Relaxed point defects in GaZnGeN3 (Cc)

Each is one defect in a periodic cell, named by the atoms that it adds and removes. Nearby atoms may have rearranged, and its site needn't be the most stable one. Unless it was free, the lattice is the bulk crystal's, which may come from another functional.

O in place of one N atom (Ga12Ge12N35OZn12, charge -1), loosely relaxed in r2SCAN+rVV10:
72
Lattice="9.5365 0 0.0122 4.7683 -8.2721 0.0061 0.0049 0 -10.3137" pbc="T T T"
Ga 4.806 -7.332 -10.251
Ge 11.164 -7.327 -10.291
Zn 3.205 -4.596 -10.296
Ge 6.372 -4.561 -10.298
Ga 4.766 -1.812 -10.273
Zn 7.974 -1.836 -10.279
O 8.602 -7.765 -8.724
N 11.207 -7.398 -8.402
N 6.28 -4.629 -8.434
N 9.638 -4.631 -8.369
N 1.534 -1.929 -8.448
N 4.955 -1.902 -8.358
N 4.992 -7.318 -8.335
N 3.154 -4.479 -8.289
N 7.967 -1.722 -8.274
Ga 9.52 -6.48 -7.761
Ge 11.125 -3.694 -7.751
Ge 6.404 -0.9 -7.763
Ge 6.6 -6.409 -7.679
Zn 12.832 -6.397 -7.702
Ga 4.784 -3.686 -7.705
Zn 7.942 -3.654 -7.724
Zn 3.233 -1.011 -7.725
Ga 9.569 -0.855 -7.716
N 11.042 -3.582 -5.86
N 6.295 -0.819 -5.866
N 9.62 -6.426 -5.809
N 4.855 -3.633 -5.764
N 9.636 -0.88 -5.771
N 12.668 -6.506 -5.693
N 6.218 -6.299 -5.739
N 7.891 -3.754 -5.703
N 3.132 -0.99 -5.731
Zn 7.905 -7.323 -5.158
Ge 11.124 -7.335 -5.185
Ga 9.507 -4.6 -5.169
Ge 1.58 -1.82 -5.188
Ga 4.765 -1.814 -5.159
Ga 4.741 -7.332 -5.115
Zn 3.18 -4.593 -5.139
Ge 6.338 -4.564 -5.131
Zn 7.957 -1.837 -5.141
N 11.058 -7.415 -3.288
N 1.5 -1.906 -3.298
N 4.864 -7.339 -3.175
N 6.28 -4.631 -3.237
N 9.635 -4.579 -3.231
N 4.88 -1.818 -3.224
N 7.913 -7.224 -3.129
N 3.141 -4.467 -3.13
N 7.913 -1.709 -3.126
Ge 6.357 -6.399 -2.587
Ga 9.546 -6.396 -2.586
Ge 11.121 -3.659 -2.588
Zn 7.95 -3.631 -2.558
Zn 3.174 -0.894 -2.625
Ge 6.362 -0.891 -2.582
Zn 12.713 -6.391 -2.538
Ga 4.75 -3.627 -2.544
Ga 9.524 -0.882 -2.54
N 9.701 -6.386 -0.67
N 6.32 -6.326 -0.69
N 11.05 -3.589 -0.699
N 6.296 -0.812 -0.69
N 7.92 -3.753 -0.556
N 4.879 -3.639 -0.623
N 3.141 -1.071 -0.642
N 9.656 -0.884 -0.609
N 12.715 -6.52 -0.539
Zn 7.985 -7.386 -0.181
Ga 9.528 -4.599 0.011
Ge 1.602 -1.833 -0.027

O in place of one N atom (Ga24Ge24N71OZn24, charge +1), relaxed in r2SCAN+rVV10:
144
Lattice="9.5389 5.5147 -5.1447 9.5341 -5.5147 5.169 0.0024 -11.0294 -5.1568" pbc="T T T"
N 11.078 -7.434 -8.427
N 9.691 -4.623 -8.369
N 7.935 -7.255 -8.294
Zn 12.744 -6.517 -7.703
Ge 6.387 -6.435 -7.748
Ga 9.545 -6.441 -7.706
Zn 7.97 -3.662 -7.724
Ge 11.096 -3.642 -7.719
Ga 9.548 -0.902 -7.714
N 6.308 -6.352 -5.855
N 11.089 -3.601 -5.854
N 4.888 -9.18 -5.774
N 14.43 -9.181 -5.776
N 11.075 -9.109 -5.848
N 9.66 -6.427 -5.778
N 9.667 -0.914 -5.781
N 7.93 -9.29 -5.711
N 12.7 -6.524 -5.722
N 7.939 -3.779 -5.719
Zn 3.205 -10.13 -5.272
Ge 6.385 -10.114 -5.175
Ge 15.92 -10.111 -5.157
Ge 11.149 -7.353 -5.161
Ga 4.78 -7.35 -5.151
Ge 6.386 -4.593 -5.171
Ge 11.158 -1.831 -5.156
Ga 9.548 -10.122 -5.136
Zn 12.741 -10.13 -5.136
Zn 7.969 -7.372 -5.141
Ga 14.318 -7.364 -5.129
Ga 9.545 -4.612 -5.129
Zn 12.747 -4.621 -5.119
Zn 7.972 -1.858 -5.144
Ga 9.547 0.909 -5.137
N 11.076 -12.951 -3.269
N 6.286 -10.202 -3.281
N 15.849 -10.193 -3.265
N 1.556 -7.44 -3.287
N 11.079 -7.435 -3.274
N 6.307 -4.683 -3.278
N 15.845 -4.681 -3.265
N 11.077 -1.923 -3.27
N 6.309 0.837 -3.274
N 4.895 -12.873 -3.212
N 14.431 -12.875 -3.194
N 9.66 -10.12 -3.202
N 4.882 -7.365 -3.213
N 14.43 -7.362 -3.199
N 9.664 -4.607 -3.202
N 14.432 -1.852 -3.196
N 4.894 -1.848 -3.206
N 9.662 0.909 -3.202
N 7.931 -12.767 -3.137
O 3.147 -9.962 -3.109
N 12.701 -10.011 -3.13
N 7.93 -7.259 -3.135
N 17.476 -7.259 -3.123
N 3.165 -4.495 -3.145
N 12.703 -4.498 -3.128
N 7.933 -1.742 -3.138
N 12.702 1.017 -3.13
Ge 6.387 -11.957 -2.583
Ga 9.549 -11.939 -2.562
Zn 12.741 -11.927 -2.564
Zn 7.978 -9.175 -2.565
Ge 11.153 -9.193 -2.584
Ga 14.317 -9.182 -2.554
Zn 3.207 -6.398 -2.563
Ge 6.386 -6.434 -2.589
Ga 9.549 -6.427 -2.558
Zn 12.743 -6.418 -2.552
Ge 15.922 -6.44 -2.577
Ge 1.617 -3.677 -2.597
Ga 4.782 -3.668 -2.569
Zn 7.974 -3.659 -2.564
Ge 11.154 -3.68 -2.58
Zn 17.51 -3.659 -2.552
Zn 3.206 -0.91 -2.571
Ge 6.386 -0.922 -2.594
Ga 9.546 -0.913 -2.559
Zn 12.744 -0.904 -2.556
Ge 15.922 -0.923 -2.578
Ge 11.152 1.826 -2.58
Ga 14.321 1.837 -2.554
Ga 4.786 1.852 -2.573
Zn 7.972 1.854 -2.566
Ga 4.842 -9.152 -2.548
Ga 14.318 -3.669 -2.545
N 11.079 -14.626 -0.683
N 6.304 -11.869 -0.696
N 11.072 -9.109 -0.693
N 6.302 -6.354 -0.7
N 15.844 -6.353 -0.686
N 1.538 -3.594 -0.703
N 11.076 -3.596 -0.689
N 6.305 -0.836 -0.7
N 15.841 -0.837 -0.687
N 7.932 -14.805 -0.556
N 12.699 -12.043 -0.553
N 9.659 -11.941 -0.623
N 7.926 -9.293 -0.559
N 4.882 -9.189 -0.637
N 14.432 -9.181 -0.619
N 3.164 -6.533 -0.563
N 9.659 -6.427 -0.623
N 7.93 -3.777 -0.558
N 4.891 -3.67 -0.632
N 14.428 -3.669 -0.612
N 9.658 -0.91 -0.624
N 12.699 -6.533 -0.548
N 17.469 -3.777 -0.545
N 3.162 -1.017 -0.537
N 12.698 -1.018 -0.55
Ga 9.541 -15.64 0.006
Zn 7.971 -12.887 0.014
Ge 11.152 -12.859 -0.017
Ge 6.384 -10.116 -0.007
Ga 9.546 -10.117 0.018
Zn 12.739 -10.12 0.016
Ga 4.777 -7.358 0.019
Zn 7.97 -7.372 0.012
Ge 11.151 -7.351 -0.006
Ga 14.315 -7.361 0.026
Zn 3.203 -4.612 0.008
Ge 6.383 -4.596 -0.013
Ga 9.545 -4.606 0.018
Zn 12.741 -4.617 0.026
Ge 15.921 -4.596 0
Ga 4.789 -1.855 0.007
Zn 7.972 -1.859 0.011
Zn 17.502 -1.859 0.022
Ge 1.603 -1.841 -0.02
Ge 11.15 -1.836 -0.007
Ga 14.314 -1.847 0.025
N 11.076 -7.435 1.889
N 6.307 -4.678 1.879
N 9.663 -10.121 1.953
N 7.93 -7.257 2.019
N 9.659 -4.605 1.956
N 12.701 -4.501 2.042
Ga 9.544 -6.427 2.591
Zn 7.97 -3.659 2.59
Ge 11.148 -3.678 2.565
N 9.655 -6.426 4.53
